Relaxed structures from a DFT study of an adlayer of NH2 on Si-terminated PtSi(011) (axes b < a < c)

They can include metastable forms and reference structures, such as a clean host or a free molecule. Learned potentials proposed many of the starting structures, and made any amorphous part.

A slab (H24N12Pt48Si48), relaxed in rev-vdW-DF2 with the first 48 atoms held:
132
Lattice="13.2958 0 0 -5.9615 11.8844 0 0 0 25" pbc="T T F"
Si 6.135 1.099 6
Si 12.101 1.52 6
Si 1.321 4.07 6
Si 7.286 4.491 6
Si -3.494 7.041 6
Si 2.472 7.462 6
Si 4.988 10.012 6
Si -2.342 10.433 6
Pt 3.877 0.831 6.859
Pt 8.06 2.352 6.859
Pt -0.938 3.802 6.859
Pt 3.245 5.323 6.859
Pt 7.544 6.773 6.859
Pt -1.569 8.294 6.859
Pt 2.729 9.744 6.859
Pt 6.912 11.265 6.859
Pt 10.164 0.376 7.21
Pt 1.167 1.826 7.21
Pt 5.35 3.347 7.21
Pt 9.648 4.797 7.21
Pt 0.535 6.318 7.21
Pt 4.834 7.768 7.21
Pt -4.279 9.289 7.21
Pt 0.019 10.739 7.21
Si 7.906 0.108 8.069
Si 10.422 2.658 8.069
Si 3.091 3.079 8.069
Si 5.607 5.629 8.069
Si -1.723 6.051 8.069
Si 0.793 8.601 8.069
Si 6.758 9.022 8.069
Si -4.021 11.572 8.069
Si 4.608 0.151 9.099
Si 7.124 2.701 9.099
Si -0.206 3.122 9.099
Si 2.31 5.672 9.099
Si 8.275 6.093 9.099
Si -2.505 8.643 9.099
Si 3.461 9.065 9.099
Si 5.977 11.615 9.099
Pt 0.567 0.984 9.958
Pt 4.866 2.433 9.958
Pt 9.049 3.955 9.958
Pt 0.051 5.405 9.958
Pt 4.234 6.926 9.958
Pt 8.533 8.376 9.958
Pt -0.58 9.897 9.958
Pt 3.719 11.347 9.958
Pt 11.166 1.946 10.243
Pt 6.348 4.912 10.188
Pt 6.921 0.476 10.257
Pt 2.137 3.456 10.312
Pt -2.683 6.417 10.268
Pt 1.541 7.891 10.303
Pt 5.816 9.383 10.254
Pt -3.296 10.854 10.319
Si 8.905 1.653 11.045
Si 2.899 1.303 11.106
Si -1.929 4.268 11.114
Si 4.143 4.591 11.124
Si 6.562 7.206 11.111
Si -0.679 7.557 11.085
Si 1.704 10.221 11.071
Si 7.757 10.561 11.124
Si -1.607 10.135 12.244
Si -0.458 1.156 12.294
Si 8.026 4.253 12.306
Si 0.641 4.615 12.289
Si 3.051 7.112 12.297
Si 9.142 7.628 12.262
Si 4.37 10.486 12.259
Si 5.446 1.706 12.372
Pt 5.072 8.225 12.806
Pt 10.442 0.911 13.01
Pt 1.568 2.36 13.005
Pt 5.736 4.002 12.981
Pt 10.078 5.379 13.011
Pt 3.63 0.36 13.13
Pt 7.792 1.913 13.12
Pt -1.217 3.266 13.138
Pt -1.837 7.88 13.104
Pt 0.385 11.334 13.051
Pt 2.984 4.88 13.183
Pt 7.314 6.411 13.183
Pt 2.349 9.302 13.16
Pt -3.929 9.85 13.18
Pt 6.719 10.826 13.201
Pt 0.738 6.84 13.27
Si 9.768 3.139 13.985
Si 5.01 6.109 14.026
Si 2.614 11.629 14.05
Si 1.39 0.208 14.104
Si 0.079 9.126 14.119
Si -1.266 5.915 14.563
Si 2.859 3.272 14.915
Si 8.384 9.014 15.131
H 4.778 1.863 15.196
N -0.879 4.238 15.155
N 7.939 7.288 15.297
N 6.758 9.774 15.321
H 5.944 9.164 15.44
H 0.049 4.005 15.532
H 8.726 6.68 15.541
N 4.115 2.422 15.737
N 9.619 3.231 15.741
N 1.038 0.414 15.801
H -1.618 3.866 15.776
N 4.977 6.337 15.786
N -0.305 9.404 15.795
N 2.921 11.49 15.767
H 7.108 7.067 15.869
H 6.731 10.584 15.948
H 9.077 4.03 16.077
N -1.642 6.6 16.135
H 4.214 6.944 16.098
H 3.889 11.646 16.055
H 0.885 1.353 16.165
H 9.235 2.379 16.161
H 1.668 4.834 16.227
H -2.201 7.449 16.217
H -0.004 10.274 16.232
H 2.54 10.669 16.24
N 1.919 3.844 16.29
H 4.905 5.45 16.297
H -2.927 9.699 16.272
H -0.302 8.602 16.427
N -3.901 9.464 16.482
H -4.495 11.654 16.47
H 3.926 1.988 16.64
H -1.68 6.021 16.973
H 2.242 3.638 17.238
H -3.998 9.012 17.392

A slab (H24N12Pt48Si48), relaxed in rev-vdW-DF2 with the first 48 atoms held:
132
Lattice="13.2958 0 0 -5.9615 11.8844 0 0 0 25" pbc="T T F"
Si 6.135 1.099 6
Si 12.101 1.52 6
Si 1.321 4.07 6
Si 7.286 4.491 6
Si -3.494 7.041 6
Si 2.472 7.462 6
Si 4.988 10.012 6
Si -2.342 10.433 6
Pt 3.877 0.831 6.859
Pt 8.06 2.352 6.859
Pt -0.938 3.802 6.859
Pt 3.245 5.323 6.859
Pt 7.544 6.773 6.859
Pt -1.569 8.294 6.859
Pt 2.729 9.744 6.859
Pt 6.912 11.265 6.859
Pt 10.164 0.376 7.21
Pt 1.167 1.826 7.21
Pt 5.35 3.347 7.21
Pt 9.648 4.797 7.21
Pt 0.535 6.318 7.21
Pt 4.834 7.768 7.21
Pt -4.279 9.289 7.21
Pt 0.019 10.739 7.21
Si 7.906 0.108 8.069
Si 10.422 2.658 8.069
Si 3.091 3.079 8.069
Si 5.607 5.629 8.069
Si -1.723 6.051 8.069
Si 0.793 8.601 8.069
Si 6.758 9.022 8.069
Si -4.021 11.572 8.069
Si 4.608 0.151 9.099
Si 7.124 2.701 9.099
Si -0.206 3.122 9.099
Si 2.31 5.672 9.099
Si 8.275 6.093 9.099
Si -2.505 8.643 9.099
Si 3.461 9.065 9.099
Si 5.977 11.615 9.099
Pt 0.567 0.984 9.958
Pt 4.866 2.433 9.958
Pt 9.049 3.955 9.958
Pt 0.051 5.405 9.958
Pt 4.234 6.926 9.958
Pt 8.533 8.376 9.958
Pt -0.58 9.897 9.958
Pt 3.719 11.347 9.958
Pt 11.156 1.936 10.24
Pt 5.821 9.393 10.228
Pt 6.933 0.485 10.264
Pt 2.157 3.459 10.259
Pt 6.332 4.904 10.255
Pt -2.681 6.415 10.266
Pt 1.542 7.889 10.306
Pt -3.305 10.847 10.297
Si 2.909 1.286 11.143
Si 8.909 1.663 11.079
Si -1.929 4.262 11.116
Si 4.093 4.637 11.15
Si 6.574 7.211 11.121
Si -0.687 7.566 11.089
Si 1.708 10.219 11.064
Si 7.743 10.576 11.118
Si -0.498 1.19 12.28
Si 5.504 1.702 12.302
Si 8.024 4.271 12.302
Si 0.688 4.61 12.295
Si 3.05 7.07 12.308
Si 9.144 7.619 12.262
Si -1.631 10.21 12.254
Si 4.35 10.537 12.258
Pt 5.055 8.276 12.723
Pt 1.511 2.348 12.849
Pt 10.092 5.408 13.023
Pt 0.405 11.349 13.019
Pt 10.442 0.946 13.057
Pt 5.709 3.966 13.119
Pt -1.831 7.931 13.114
Pt -3.944 9.863 13.147
Pt 3.679 0.436 13.231
Pt 7.825 1.956 13.184
Pt -1.223 3.324 13.161
Pt 7.305 6.413 13.218
Pt 0.751 6.863 13.229
Pt 2.356 9.31 13.163
Pt 6.696 10.846 13.196
Pt 3.015 4.811 13.295
Si 1.359 0.241 14.016
Si 4.999 6.262 14.031
Si 9.791 3.193 14.055
Si 0.085 9.149 14.102
Si 2.604 11.628 14.077
Si -1.238 5.914 14.525
Si 4.158 3.317 14.84
Si 8.385 9.057 15.121
N 3.934 1.577 15.231
H 0.44 4.246 15.226
N -0.579 4.336 15.163
N 7.978 7.324 15.323
H 5.949 9.088 15.321
N 6.727 9.755 15.299
H 8.771 6.717 15.552
N 1.192 0.571 15.739
H 4.727 1.172 15.741
H 3.041 1.347 15.709
N 4.759 6.742 15.716
N 9.651 3.342 15.794
H 4.11 7.534 15.758
N -0.276 9.445 15.791
N 2.853 11.427 15.796
H 7.178 7.134 15.943
H 0.455 1.223 16.011
H -1.057 3.933 15.976
H 6.599 10.475 16.012
N -1.823 6.492 16.087
H -2.264 7.411 16.141
H 9.557 0.102 16.218
H 9.69 4.287 16.182
H 0.234 10.22 16.221
H 2.864 10.475 16.163
H 8.923 2.791 16.251
H 4.399 5.998 16.326
H -2.979 9.822 16.292
N 4.772 3.877 16.398
H 5.658 4.383 16.408
H -0.281 8.625 16.399
H -4.68 11.661 16.383
N -3.958 9.59 16.487
H -1.325 6.261 16.949
H 4.742 3.213 17.171
H -4.054 9.127 17.392

A slab (H24N12Pt48Si48), relaxed in rev-vdW-DF2 with the first 48 atoms held:
132
Lattice="13.2958 0 0 -5.9615 11.8844 0 0 0 25" pbc="T T F"
Si 6.135 1.099 6
Si 12.101 1.52 6
Si 1.321 4.07 6
Si 7.286 4.491 6
Si -3.494 7.041 6
Si 2.472 7.462 6
Si 4.988 10.012 6
Si -2.342 10.433 6
Pt 3.877 0.831 6.859
Pt 8.06 2.352 6.859
Pt -0.938 3.802 6.859
Pt 3.245 5.323 6.859
Pt 7.544 6.773 6.859
Pt -1.569 8.294 6.859
Pt 2.729 9.744 6.859
Pt 6.912 11.265 6.859
Pt 10.164 0.376 7.21
Pt 1.167 1.826 7.21
Pt 5.35 3.347 7.21
Pt 9.648 4.797 7.21
Pt 0.535 6.318 7.21
Pt 4.834 7.768 7.21
Pt -4.279 9.289 7.21
Pt 0.019 10.739 7.21
Si 7.906 0.108 8.069
Si 10.422 2.658 8.069
Si 3.091 3.079 8.069
Si 5.607 5.629 8.069
Si -1.723 6.051 8.069
Si 0.793 8.601 8.069
Si 6.758 9.022 8.069
Si -4.021 11.572 8.069
Si 4.608 0.151 9.099
Si 7.124 2.701 9.099
Si -0.206 3.122 9.099
Si 2.31 5.672 9.099
Si 8.275 6.093 9.099
Si -2.505 8.643 9.099
Si 3.461 9.065 9.099
Si 5.977 11.615 9.099
Pt 0.567 0.984 9.958
Pt 4.866 2.433 9.958
Pt 9.049 3.955 9.958
Pt 0.051 5.405 9.958
Pt 4.234 6.926 9.958
Pt 8.533 8.376 9.958
Pt -0.58 9.897 9.958
Pt 3.719 11.347 9.958
Pt 2.107 3.451 10.238
Pt 6.354 4.901 10.24
Pt 1.535 7.919 10.237
Pt 5.815 9.375 10.242
Pt 6.958 0.478 10.253
Pt 11.159 1.953 10.281
Pt -2.677 6.429 10.323
Pt -3.29 10.854 10.349
Si 2.85 1.31 11.057
Si 8.913 1.657 11.125
Si -1.93 4.281 11.104
Si 4.095 4.628 11.051
Si 6.585 7.214 11.127
Si -0.676 7.559 11.146
Si 1.751 10.21 11.1
Si 7.753 10.56 11.108
Si 5.529 1.611 12.249
Si 4.367 10.529 12.235
Si -0.476 1.156 12.26
Si 8 4.188 12.307
Si 3.127 7.173 12.26
Si 9.153 7.596 12.29
Si -1.673 10.047 12.265
Si 0.595 4.661 12.393
Pt 5.11 8.274 12.801
Pt 0.283 11.22 12.84
Pt 1.536 2.406 12.983
Pt 5.633 3.927 13.047
Pt 0.905 6.971 13.002
Pt 3.572 0.408 13.129
Pt 10.461 0.883 13.104
Pt -1.234 3.262 13.091
Pt 2.962 4.874 13.116
Pt 10.045 5.319 13.05
Pt 7.831 1.95 13.195
Pt 7.299 6.339 13.201
Pt -1.801 7.818 13.246
Pt -3.94 9.838 13.214
Pt 6.719 10.827 13.185
Pt 2.417 9.426 13.271
Si 4.972 6.147 13.983
Si 1.326 0.232 14.088
Si 3.749 2.729 14.05
Si 9.841 3.094 14.091
Si 0.147 9.046 14.134
Si 3.012 11.428 14.505
Si -1.916 6.12 14.954
N 7.777 0.758 15.138
H -0.16 4.497 15.131
Si 8.253 9.035 15.122
H 5.822 9.122 15.192
N 7.8 7.309 15.303
N 6.615 9.769 15.27
H 6.874 0.391 15.452
N -0.784 5.051 15.722
N 4.76 6.37 15.722
H 8.562 6.726 15.674
N 1.136 0.59 15.793
H 8.19 1.413 15.823
N 3.914 2.566 15.774
N 9.554 3.138 15.841
H 6.936 7.133 15.838
N -0.071 9.338 15.836
H 4.019 7.042 15.946
H 0.491 1.347 16.026
H 6.436 10.505 15.954
N 3.565 10.785 16.037
H 8.893 3.874 16.111
H 4.144 9.951 16.069
H 3.279 1.886 16.204
H 4.858 2.491 16.154
H 4.547 5.496 16.215
H 10.427 3.309 16.351
N -2.675 6.697 16.408
H -0.695 8.728 16.364
H 0.756 9.6 16.374
H -3.273 10.04 16.439
H -0.264 5.445 16.509
H -3.071 7.637 16.5
N -4.109 9.466 16.532
H -4.873 11.705 16.462
H 3.767 11.419 16.812
H -2.473 6.263 17.308
H -4.426 9.357 17.495

A slab (H32N16Pt48Si48), relaxed in rev-vdW-DF2 with the first 48 atoms held:
144
Lattice="13.2958 0 0 -5.9615 11.8844 0 0 0 25" pbc="T T F"
Si 6.135 1.099 6
Si 12.101 1.52 6
Si 1.321 4.07 6
Si 7.286 4.491 6
Si -3.494 7.041 6
Si 2.472 7.462 6
Si 4.988 10.012 6
Si -2.342 10.433 6
Pt 3.877 0.831 6.859
Pt 8.06 2.352 6.859
Pt -0.938 3.802 6.859
Pt 3.245 5.323 6.859
Pt 7.544 6.773 6.859
Pt -1.569 8.294 6.859
Pt 2.729 9.744 6.859
Pt 6.912 11.265 6.859
Pt 10.164 0.376 7.21
Pt 1.167 1.826 7.21
Pt 5.35 3.347 7.21
Pt 9.648 4.797 7.21
Pt 0.535 6.318 7.21
Pt 4.834 7.768 7.21
Pt -4.279 9.289 7.21
Pt 0.019 10.739 7.21
Si 7.906 0.108 8.069
Si 10.422 2.658 8.069
Si 3.091 3.079 8.069
Si 5.607 5.629 8.069
Si -1.723 6.051 8.069
Si 0.793 8.601 8.069
Si 6.758 9.022 8.069
Si -4.021 11.572 8.069
Si 4.608 0.151 9.099
Si 7.124 2.701 9.099
Si -0.206 3.122 9.099
Si 2.31 5.672 9.099
Si 8.275 6.093 9.099
Si -2.505 8.643 9.099
Si 3.461 9.065 9.099
Si 5.977 11.615 9.099
Pt 0.567 0.984 9.958
Pt 4.866 2.433 9.958
Pt 9.049 3.955 9.958
Pt 0.051 5.405 9.958
Pt 4.234 6.926 9.958
Pt 8.533 8.376 9.958
Pt -0.58 9.897 9.958
Pt 3.719 11.347 9.958
Pt 6.976 0.493 10.232
Pt 2.162 3.464 10.232
Pt -2.653 6.435 10.232
Pt 5.829 9.406 10.232
Pt 11.125 1.918 10.305
Pt 6.311 4.889 10.305
Pt 1.496 7.86 10.305
Pt -3.318 10.831 10.305
Si 2.922 1.274 11.122
Si 8.881 1.687 11.144
Si -1.892 4.245 11.122
Si 4.066 4.659 11.144
Si 6.59 7.216 11.122
Si -0.748 7.63 11.144
Si 1.775 10.187 11.122
Si 7.734 10.601 11.144
Si -0.579 1.291 12.265
Si 5.514 1.729 12.27
Si 7.903 4.262 12.265
Si 0.699 4.7 12.27
Si 3.088 7.233 12.265
Si 9.181 7.671 12.27
Si -1.726 10.205 12.265
Si 4.366 10.642 12.27
Pt 1.452 2.386 12.743
Pt 9.933 5.357 12.743
Pt 5.119 8.328 12.743
Pt 0.305 11.3 12.743
Pt 3.667 0.533 13.229
Pt 10.474 1.007 13.18
Pt 7.856 2.034 13.218
Pt -1.148 3.504 13.229
Pt 5.66 3.978 13.181
Pt 3.042 5.005 13.218
Pt 7.334 6.475 13.229
Pt 0.846 6.949 13.18
Pt -1.773 7.976 13.218
Pt 2.519 9.446 13.229
Pt -3.969 9.921 13.181
Pt 6.709 10.947 13.218
Si 1.374 0.358 14.041
Si 9.856 3.33 14.04
Si 5.042 6.301 14.041
Si 0.227 9.272 14.04
H 7.108 0.137 15.243
Si 9.513 0.215 15.162
H 2.294 3.108 15.241
Si 4.699 3.187 15.163
H -2.52 6.079 15.242
Si -0.116 6.158 15.163
H 5.961 9.05 15.241
Si 8.366 9.129 15.163
N 7.839 0.855 15.328
N 3.024 3.825 15.327
N -1.79 6.797 15.328
N 6.692 9.767 15.327
N 4.348 1.448 15.403
N -0.467 4.42 15.403
N 8.015 7.391 15.403
N 3.2 10.362 15.403
H 5.134 0.849 15.654
H 0.319 3.82 15.654
H 8.801 6.791 15.654
H 3.986 9.763 15.654
N 1.205 0.735 15.769
N 9.687 3.707 15.768
N 4.872 6.678 15.769
N 0.058 9.649 15.768
H 3.526 1.245 15.987
H 0.41 1.339 15.992
H -1.289 4.216 15.986
H 8.891 4.308 15.992
H 7.193 7.187 15.987
H 4.077 7.281 15.991
H 2.378 10.158 15.986
H -0.738 10.251 15.992
H 7.646 1.49 16.105
H 2.831 4.459 16.106
H -1.983 7.431 16.105
H 6.498 10.401 16.106
H 11.355 1.082 16.401
H 9.718 2.899 16.404
H 6.539 4.056 16.402
H 4.901 5.87 16.404
H 1.726 7.025 16.401
H 0.088 8.841 16.404
H -3.09 9.998 16.402
H -4.728 11.812 16.404
N 10.388 0.806 16.572
N 5.573 3.777 16.572
N 0.759 6.749 16.572
N -4.056 9.72 16.572
H 10.304 0.308 17.46
H 5.49 3.279 17.46
H 0.675 6.251 17.46
H -4.138 9.221 17.46

A slab (H32N16Pt48Si48), relaxed in rev-vdW-DF2 with the first 48 atoms held:
144
Lattice="13.2958 0 0 -5.9615 11.8844 0 0 0 25" pbc="T T F"
Si 6.135 1.099 6
Si 12.101 1.52 6
Si 1.321 4.07 6
Si 7.286 4.491 6
Si -3.494 7.041 6
Si 2.472 7.462 6
Si 4.988 10.012 6
Si -2.342 10.433 6
Pt 3.877 0.831 6.859
Pt 8.06 2.352 6.859
Pt -0.938 3.802 6.859
Pt 3.245 5.323 6.859
Pt 7.544 6.773 6.859
Pt -1.569 8.294 6.859
Pt 2.729 9.744 6.859
Pt 6.912 11.265 6.859
Pt 10.164 0.376 7.21
Pt 1.167 1.826 7.21
Pt 5.35 3.347 7.21
Pt 9.648 4.797 7.21
Pt 0.535 6.318 7.21
Pt 4.834 7.768 7.21
Pt -4.279 9.289 7.21
Pt 0.019 10.739 7.21
Si 7.906 0.108 8.069
Si 10.422 2.658 8.069
Si 3.091 3.079 8.069
Si 5.607 5.629 8.069
Si -1.723 6.051 8.069
Si 0.793 8.601 8.069
Si 6.758 9.022 8.069
Si -4.021 11.572 8.069
Si 4.608 0.151 9.099
Si 7.124 2.701 9.099
Si -0.206 3.122 9.099
Si 2.31 5.672 9.099
Si 8.275 6.093 9.099
Si -2.505 8.643 9.099
Si 3.461 9.065 9.099
Si 5.977 11.615 9.099
Pt 0.567 0.984 9.958
Pt 4.866 2.433 9.958
Pt 9.049 3.955 9.958
Pt 0.051 5.405 9.958
Pt 4.234 6.926 9.958
Pt 8.533 8.376 9.958
Pt -0.58 9.897 9.958
Pt 3.719 11.347 9.958
Pt 6.977 0.488 10.232
Pt 2.164 3.465 10.224
Pt -2.656 6.43 10.236
Pt 5.813 9.425 10.234
Pt 11.128 1.917 10.304
Pt 6.32 4.904 10.322
Pt 1.496 7.858 10.302
Pt -3.317 10.831 10.301
Si 2.925 1.269 11.126
Si 8.89 1.667 11.143
Si -1.894 4.247 11.124
Si 4.07 4.65 11.144
Si 6.568 7.261 11.06
Si -0.755 7.631 11.148
Si 1.778 10.181 11.122
Si 7.735 10.6 11.154
Si -0.575 1.284 12.265
Si 5.504 1.704 12.273
Si 7.932 4.166 12.251
Si 0.696 4.699 12.267
Si 3.096 7.222 12.27
Si 9.133 7.65 12.309
Si -1.738 10.189 12.269
Si 4.377 10.631 12.277
Pt 1.452 2.395 12.721
Pt 0.3 11.281 12.738
Pt 9.917 5.343 12.763
Pt 5.134 8.317 12.753
Pt 7.264 6.346 13.089
Pt 3.654 0.513 13.24
Pt 10.488 0.994 13.191
Pt 7.862 1.98 13.228
Pt -1.151 3.504 13.225
Pt 5.661 3.937 13.181
Pt 3.051 4.99 13.222
Pt 0.848 6.944 13.167
Pt -1.779 7.965 13.228
Pt 2.525 9.433 13.225
Pt -3.978 9.905 13.178
Pt 6.724 10.939 13.24
Si 1.362 0.379 14.033
Si 5.048 6.28 14.041
Si 0.229 9.257 14.037
Si 9.862 3.31 14.061
Si 9.525 0.193 15.168
Si 4.703 3.161 15.161
Si -0.107 6.152 15.155
H 8.788 6.858 15.218
H 7.117 0.1 15.267
N 7.843 0.824 15.319
H 2.299 3.101 15.295
N 3.035 3.817 15.332
H -2.515 6.116 15.311
N -1.767 6.816 15.338
H 6.077 9.06 15.318
Si 8.473 9.208 15.268
N 4.332 1.425 15.408
N -0.475 4.414 15.384
N 6.77 9.817 15.367
N 3.216 10.336 15.389
H 4.013 9.741 15.619
N 1.139 0.85 15.733
H 5.114 0.825 15.671
H 0.308 3.823 15.665
N 9.72 3.668 15.785
N 4.913 6.655 15.764
N 8.312 7.55 15.807
N 0.079 9.621 15.769
H 0.31 1.434 15.873
H 7.339 7.235 15.904
H 3.518 1.248 16.01
H -1.309 4.213 15.955
H 4.149 7.28 16.026
H 2.41 10.124 15.991
H -0.758 10.156 16.015
H 7.654 1.481 16.079
H 9.049 4.386 16.061
H 2.868 4.472 16.099
H -1.944 7.482 16.093
H 6.541 10.458 16.131
H -3.071 10.479 16.262
H 1.163 0.084 16.419
H 11.348 1.061 16.438
H 9.723 2.873 16.434
H 6.566 4.033 16.373
H 4.983 5.862 16.413
H 1.782 6.949 16.366
H 0.163 8.802 16.388
N 0.805 6.719 16.549
N 10.382 0.774 16.589
N 5.606 3.739 16.552
N -3.925 10.008 16.558
H 0.706 6.239 17.446
H -3.752 9.432 17.383
H 10.287 0.271 17.473
H 5.527 3.261 17.45

A slab (H40N20Pt48Si48), relaxed in rev-vdW-DF2 with the first 48 atoms held:
156
Lattice="13.2958 0 0 -5.9615 11.8844 0 0 0 25" pbc="T T F"
Si 6.135 1.099 6
Si 12.101 1.52 6
Si 1.321 4.07 6
Si 7.286 4.491 6
Si -3.494 7.041 6
Si 2.472 7.462 6
Si 4.988 10.012 6
Si -2.342 10.433 6
Pt 3.877 0.831 6.859
Pt 8.06 2.352 6.859
Pt -0.938 3.802 6.859
Pt 3.245 5.323 6.859
Pt 7.544 6.773 6.859
Pt -1.569 8.294 6.859
Pt 2.729 9.744 6.859
Pt 6.912 11.265 6.859
Pt 10.164 0.376 7.21
Pt 1.167 1.826 7.21
Pt 5.35 3.347 7.21
Pt 9.648 4.797 7.21
Pt 0.535 6.318 7.21
Pt 4.834 7.768 7.21
Pt -4.279 9.289 7.21
Pt 0.019 10.739 7.21
Si 7.906 0.108 8.069
Si 10.422 2.658 8.069
Si 3.091 3.079 8.069
Si 5.607 5.629 8.069
Si -1.723 6.051 8.069
Si 0.793 8.601 8.069
Si 6.758 9.022 8.069
Si -4.021 11.572 8.069
Si 4.608 0.151 9.099
Si 7.124 2.701 9.099
Si -0.206 3.122 9.099
Si 2.31 5.672 9.099
Si 8.275 6.093 9.099
Si -2.505 8.643 9.099
Si 3.461 9.065 9.099
Si 5.977 11.615 9.099
Pt 0.567 0.984 9.958
Pt 4.866 2.433 9.958
Pt 9.049 3.955 9.958
Pt 0.051 5.405 9.958
Pt 4.234 6.926 9.958
Pt 8.533 8.376 9.958
Pt -0.58 9.897 9.958
Pt 3.719 11.347 9.958
Pt 6.971 0.494 10.213
Pt 11.175 1.918 10.247
Pt 2.151 3.466 10.207
Pt 6.309 4.902 10.244
Pt -2.671 6.415 10.245
Pt 5.805 9.394 10.223
Pt -3.316 10.843 10.229
Pt 1.531 7.85 10.264
Si 2.906 1.278 11.097
Si 8.977 1.565 11.113
Si -1.927 4.248 11.11
Si 4.074 4.626 11.122
Si 6.539 7.225 11.106
Si -0.715 7.581 11.14
Si 1.736 10.191 11.098
Si 7.698 10.61 11.108
Si 9.174 7.615 12.246
Si 12.552 1.19 12.3
Si 7.861 4.25 12.259
Si -1.765 10.196 12.255
Si 5.486 1.855 12.398
Si 2.886 7.095 12.367
Si 4.248 10.672 12.385
Si 0.618 4.85 12.463
Pt 1.316 2.34 12.647
Pt 4.956 8.226 12.705
Pt 0.254 11.298 12.708
Pt 9.916 5.302 12.836
Pt -4.042 9.947 12.976
Pt 7.881 1.972 13.082
Pt 3.619 0.55 13.195
Pt -1.246 3.428 13.181
Pt 3.077 4.825 13.218
Pt 7.276 6.414 13.167
Pt -1.745 7.89 13.195
Pt 2.362 9.321 13.178
Pt 6.592 10.854 13.168
Si 1.299 0.277 13.937
Pt 10.389 0.82 13.917
Pt 5.82 3.857 13.906
Si 9.768 3.185 14.116
Si 4.957 6.196 14.065
Pt 0.915 6.704 14.092
Si 0.1 9.165 14.053
H 6.742 0.111 14.744
H 2.045 2.871 14.833
H 6.159 8.785 14.893
N 6.84 9.547 15.027
N 2.721 3.58 15.157
N -2.848 8.339 15.157
Si 8.642 8.863 15.162
H 4.052 9.663 15.194
N -0.584 3.624 15.322
N 7.982 7.176 15.261
N 3.088 9.98 15.34
N 4.07 1.173 15.412
H -2.303 9.189 15.374
H 0.086 2.868 15.484
Si 4.342 2.948 15.452
H -2.317 5.845 15.492
H 8.623 6.428 15.535
N 7.253 0.269 15.639
Si 3.002 11.745 15.551
N 1.177 0.56 15.66
H 4.838 0.574 15.729
N 11.66 0.899 15.685
N 7.047 4.324 15.662
Si -0.107 5.324 15.703
N -0.295 9.666 15.684
H -1.453 3.411 15.84
N 4.852 6.597 15.777
H 7.123 7.081 15.819
H 0.187 0.847 15.851
H 3.2 0.929 15.917
H 7.118 1.25 15.9
N 9.732 3.45 15.861
H 2.295 4.141 15.917
H -2.559 7.653 15.878
H 2.581 9.234 15.883
H 6.55 10.073 15.859
H 4.259 7.401 15.998
N 1.831 7.488 15.961
H 9.028 4.177 16.067
H 0.214 10.471 16.067
H 5.688 11.833 16.078
H 7.115 3.437 16.177
H -4.592 11.582 16.202
H 6.461 4.92 16.259
N -1.648 5.965 16.27
H 2.379 6.687 16.292
H 11.165 1.462 16.386
H 9.464 2.613 16.398
H 4.614 5.819 16.407
H -0.412 8.931 16.383
H 1.096 7.615 16.667
N -4.468 9.635 16.754
H -2.02 5.408 17.047
N 4.562 3.529 17.101
N 0.89 4.963 17.124
N 9.291 0.381 17.211
H -3.635 9.404 17.294
H 8.021 9.683 17.376
H 5.464 3.425 17.56
H 10.178 0.171 17.66
H 0.536 4.197 17.702
H 1.214 5.717 17.727
H 8.529 0.136 17.847
H 3.818 3.264 17.75
